Relaxed structures: Fd-3m PrMg2(111) on P6/mmm VB2(10-11)

3 cells of PrMg2(111) on 8 of VB2(10-11), with [10-1] along [1-210]; the film is strained by −0.6% and −2.8% in the plane and +1.4% along its normal. The learned potential PET-MAD placed the film on the substrate, for up to three pairs of terminations. DFT then relaxed up to 6 Å on each side of the interface, with the rest of the substrate held and the rest of the film rigid, and the same atoms of each slab alone.

The strained slab of Fd-3m PrMg2(111) alone (36 Mg and 18 Pr atoms), relaxed in r2SCAN+rVV10:
54
Lattice="-5.9712 0 0 2.9856 -15.8665 0 0 0 26.88" pbc="T T F"
Pr -0.576 -13.299 6.901
Pr -3.559 -8.007 6.901
Pr -0.581 -2.714 6.9
Mg 2.408 -15.089 7.245
Mg -0.576 -9.802 7.244
Mg -3.566 -4.511 7.244
Pr -3.565 -11.593 8.023
Pr -0.583 -6.31 8.023
Pr -3.563 -1.015 8.021
Mg -2.068 -14.204 9.871
Mg 0.914 -14.203 9.873
Mg -0.577 -11.563 9.865
Mg -2.072 -8.915 9.873
Mg 0.917 -8.915 9.871
Mg -3.564 -6.274 9.865
Mg -5.059 -3.625 9.871
Mg -2.069 -3.625 9.871
Mg -0.577 -0.985 9.866
Pr -3.559 -11.532 11.846
Pr -0.575 -6.243 11.845
Pr -3.559 -0.953 11.845
Mg -0.578 -13.315 12.417
Mg -3.563 -8.026 12.417
Mg -0.578 -2.737 12.417
Pr 2.409 -15.094 13.023
Pr -0.576 -9.806 13.023
Pr -3.562 -4.517 13.023
Mg -0.578 -15.079 14.96
Mg -2.067 -12.431 14.961
Mg 0.916 -12.436 14.962
Mg -3.563 -9.79 14.96
Mg -2.07 -7.148 14.962
Mg 0.918 -7.142 14.961
Mg -0.578 -4.501 14.96
Mg -5.056 -1.859 14.962
Mg -2.067 -1.854 14.961
Pr 2.404 -15.065 16.926
Pr -0.582 -9.777 16.926
Pr -3.568 -4.488 16.926
Mg -3.567 -11.555 17.479
Mg -0.582 -6.266 17.479
Mg -3.567 -0.977 17.479
Pr -0.588 -13.333 18.116
Pr -3.574 -8.044 18.116
Pr -0.588 -2.755 18.116
Mg 2.399 -13.308 19.987
Mg -2.088 -10.684 19.976
Mg 0.911 -10.685 19.978
Mg -0.587 -8.02 19.987
Mg -2.075 -5.396 19.978
Mg 0.898 -5.395 19.976
Mg -3.572 -2.731 19.987
Mg -5.06 -0.108 19.978
Mg -2.088 -0.106 19.976

The interface (96 B, 36 Mg, 18 Pr and 48 V atoms), relaxed in r2SCAN+rVV10:
198
Lattice="-5.9712 0 0 2.9856 -15.8665 0 0 0 38.4" pbc="T T F"
B -2.985 -14.654 6.555
B 0.001 -14.654 6.555
B -1.492 -10.687 6.555
B 1.494 -10.687 6.555
B -2.985 -6.72 6.555
B 0.001 -6.72 6.555
B -4.477 -2.754 6.555
B -1.492 -2.754 6.555
B -1.493 -14.017 6.98
B 1.493 -14.017 6.98
V -2.986 -12.304 6.977
V 0 -12.304 6.977
B -2.985 -10.05 6.98
B 0 -10.05 6.98
V -1.493 -8.338 6.977
V 1.493 -8.338 6.977
B -4.478 -6.083 6.98
B -1.493 -6.083 6.98
V -2.986 -4.371 6.977
V 0 -4.371 6.977
B -2.985 -2.117 6.98
B 0 -2.117 6.98
V -4.479 -0.404 6.977
V -1.493 -0.404 6.977
B -1.492 -12.961 8.478
B 1.493 -12.961 8.478
B -2.985 -8.994 8.478
B 0 -8.994 8.478
B -4.478 -5.028 8.478
B -1.493 -5.028 8.478
B -2.985 -1.061 8.478
B 0 -1.061 8.478
V -2.985 -14.659 8.85
V 0.001 -14.659 8.85
V -1.492 -10.692 8.85
V 1.494 -10.692 8.85
V -2.985 -6.725 8.85
V 0.001 -6.725 8.85
V -4.478 -2.759 8.85
V -1.492 -2.759 8.85
B -2.985 -12.395 9.14
B 0 -12.395 9.14
B -1.493 -8.428 9.14
B 1.493 -8.428 9.14
B -2.985 -4.462 9.14
B 0 -4.462 9.14
B -4.478 -0.495 9.14
B -1.493 -0.495 9.14
B -1.493 -15.244 10.452
B 1.492 -15.244 10.452
B -2.986 -11.277 10.452
B 0 -11.277 10.452
B -4.479 -7.311 10.452
B -1.493 -7.311 10.452
B -2.986 -3.344 10.452
B 0 -3.344 10.452
V -1.493 -12.989 10.774
V 1.493 -12.989 10.774
V -2.986 -9.023 10.774
V 0 -9.023 10.774
V -4.478 -5.056 10.774
V -1.493 -5.056 10.774
V -2.986 -1.09 10.774
V 0 -1.09 10.774
B -2.986 -14.692 11.101
B 0 -14.692 11.101
B -1.493 -10.725 11.101
B 1.493 -10.725 11.101
B -2.986 -6.759 11.101
B 0 -6.759 11.101
B -4.478 -2.792 11.101
B -1.493 -2.792 11.101
B -2.986 -13.568 12.408
B 0 -13.568 12.408
B -1.493 -9.602 12.408
B 1.493 -9.602 12.408
B -2.986 -5.635 12.408
B 0 -5.635 12.408
B -4.478 -1.668 12.408
B -1.493 -1.668 12.408
V -1.494 -15.268 12.727
V 1.492 -15.27 12.73
V -2.983 -11.3 12.719
V 0.003 -11.299 12.719
V -4.479 -7.334 12.715
V -1.488 -7.334 12.716
V -2.989 -3.362 12.726
V -0.004 -3.367 12.723
B -1.49 -13.009 13.057
B 1.494 -13.007 13.055
B -2.983 -9.043 13.055
B 0.002 -9.039 13.055
B -4.48 -5.074 13.058
B -1.496 -5.072 13.058
B -2.987 -1.108 13.066
B -0.004 -1.107 13.069
B 2.978 -15.853 14.395
B -0.004 -15.848 14.382
B -1.48 -11.879 14.365
B 1.501 -11.88 14.364
B -2.976 -7.907 14.352
B 0.009 -7.911 14.362
B -4.489 -3.955 14.374
B -1.504 -3.958 14.378
V -2.982 -13.58 14.68
V 0.009 -13.576 14.68
V -1.473 -9.609 14.692
V 1.503 -9.608 14.69
V 0 -5.652 14.674
V -2.988 -5.65 14.672
V -4.492 -1.687 14.691
V -1.507 -1.68 14.714
B -1.501 -15.282 15.037
B -2.973 -11.307 15.004
B 0.013 -11.303 15.021
B -4.466 -7.341 15.015
B -1.486 -7.341 15.018
B -2.999 -3.394 15.031
B -0.019 -3.386 15.027
B 1.49 -15.286 15.054
B -1.472 -14.17 16.426
B -2.962 -10.204 16.385
B -3.022 -2.298 16.422
B -0.033 -2.29 16.42
B 1.509 -14.181 16.463
V -1.477 -11.912 16.528
V 1.517 -11.91 16.524
B 0.023 -10.228 16.46
V -2.967 -7.96 16.489
V 0.029 -7.98 16.52
B -4.47 -6.288 16.498
B -1.512 -6.291 16.499
V -4.506 -4.022 16.538
V -1.511 -4.025 16.563
V -3.027 -0.021 16.556
V 0.001 -0.024 16.613
B -2.959 -13.561 16.944
B -0.014 -5.684 16.912
B 0.029 -13.544 16.95
B -1.468 -9.633 17.027
B 1.519 -9.642 17.037
B -4.512 -1.707 16.997
B -1.539 -1.702 17.021
B -2.994 -5.687 17.061
Mg -2.921 -10.697 18.71
Mg -1.311 -13.799 18.802
Mg -1.363 -7.687 18.823
Mg -3.219 -2.904 18.757
Mg -0.188 -2.554 18.799
Mg 1.733 -13.415 18.918
Mg -4.233 -7.937 18.905
Mg 0.59 -5.249 19.07
Mg -1.94 -0.217 19.078
Pr 0.051 -10.649 19.393
Pr -2.526 -5.362 20.893
Pr -5.083 -0.21 20.864
Mg -2.502 -12.45 21.284
Mg 0.391 -7.202 21.353
Mg -2.187 -1.919 21.419
Pr -2.57 -9.002 21.883
Pr 0.534 -14.15 22.023
Pr 0.687 -3.662 22.006
Mg -2.428 -14.21 23.91
Mg -0.935 -11.567 23.911
Mg 2.054 -11.562 23.911
Mg 0.558 -8.921 23.91
Mg -3.92 -6.279 23.911
Mg -0.932 -6.274 23.911
Mg -2.428 -3.632 23.91
Mg -3.917 -0.985 23.911
Mg -0.935 -0.99 23.911
Pr 0.558 -14.194 25.848
Pr -2.428 -8.905 25.848
Pr 0.558 -3.617 25.848
Mg 0.557 -10.682 26.453
Mg -2.428 -5.394 26.453
Mg -5.414 -0.105 26.453
Pr -2.427 -12.463 27.058
Pr 0.559 -7.174 27.058
Pr -2.427 -1.885 27.058
Mg -0.935 -15.097 28.995
Mg 2.053 -15.093 29.002
Mg 0.561 -12.451 29.003
Mg -3.921 -9.808 28.995
Mg -0.932 -9.804 29.002
Mg -2.424 -7.162 29.003
Mg -3.918 -4.515 29.002
Mg -0.935 -4.519 28.995
Mg -5.41 -1.873 29.003
Pr -2.427 -12.431 30.919
Pr 0.559 -7.142 30.919
Pr -2.427 -1.853 30.919
Mg 0.552 -14.226 31.637
Mg -2.434 -8.937 31.637
Mg 0.552 -3.648 31.637
Pr 0.554 -10.729 31.971
Pr -2.432 -5.44 31.971
Pr -5.417 -0.151 31.971

The strained slab of Fd-3m PrMg2(111) alone (36 Mg and 18 Pr atoms), relaxed in r2SCAN+rVV10:
54
Lattice="-5.9712 0 0 2.9856 -15.8665 0 0 0 26.88" pbc="T T F"
Mg -0.95 -13.366 6.878
Mg 2.064 -13.362 6.879
Mg -2.428 -10.755 6.864
Mg -3.935 -8.076 6.877
Mg -0.921 -8.074 6.878
Mg 0.558 -5.466 6.864
Mg -3.906 -2.786 6.88
Mg -0.95 -2.788 6.879
Mg -2.428 -0.178 6.865
Pr 0.565 -10.743 8.844
Pr -2.42 -5.454 8.845
Pr -5.407 -0.165 8.844
Mg -2.424 -12.498 9.396
Mg 0.562 -7.21 9.396
Mg -2.424 -1.921 9.397
Pr 0.56 -14.27 9.874
Pr -2.425 -8.98 9.874
Pr 0.56 -3.691 9.874
Mg -2.421 -14.257 11.924
Mg -0.928 -11.614 11.925
Mg 2.06 -11.609 11.924
Mg 0.564 -8.968 11.924
Mg -3.914 -6.325 11.925
Mg -0.925 -6.32 11.924
Mg -2.421 -3.679 11.924
Mg -3.911 -1.031 11.924
Mg -0.928 -1.036 11.925
Pr 0.564 -14.241 13.862
Pr -2.421 -8.952 13.862
Pr 0.564 -3.663 13.862
Mg 0.564 -10.729 14.466
Mg -2.422 -5.44 14.466
Mg -5.407 -0.152 14.466
Pr -2.421 -12.509 15.072
Pr 0.565 -7.22 15.072
Pr -2.421 -1.932 15.072
Mg -0.929 -15.143 17.009
Mg 2.06 -15.14 17.016
Mg 0.568 -12.497 17.016
Mg -3.915 -9.855 17.009
Mg -0.926 -9.851 17.016
Mg -2.418 -7.209 17.016
Mg -3.911 -4.562 17.016
Mg -0.929 -4.566 17.009
Mg -5.404 -1.92 17.016
Pr -2.421 -12.478 18.932
Pr 0.565 -7.189 18.932
Pr -2.421 -1.9 18.932
Mg 0.558 -14.272 19.65
Mg -2.428 -8.984 19.65
Mg 0.558 -3.695 19.65
Pr 0.56 -10.776 19.985
Pr -2.425 -5.487 19.985
Pr -5.411 -0.198 19.985
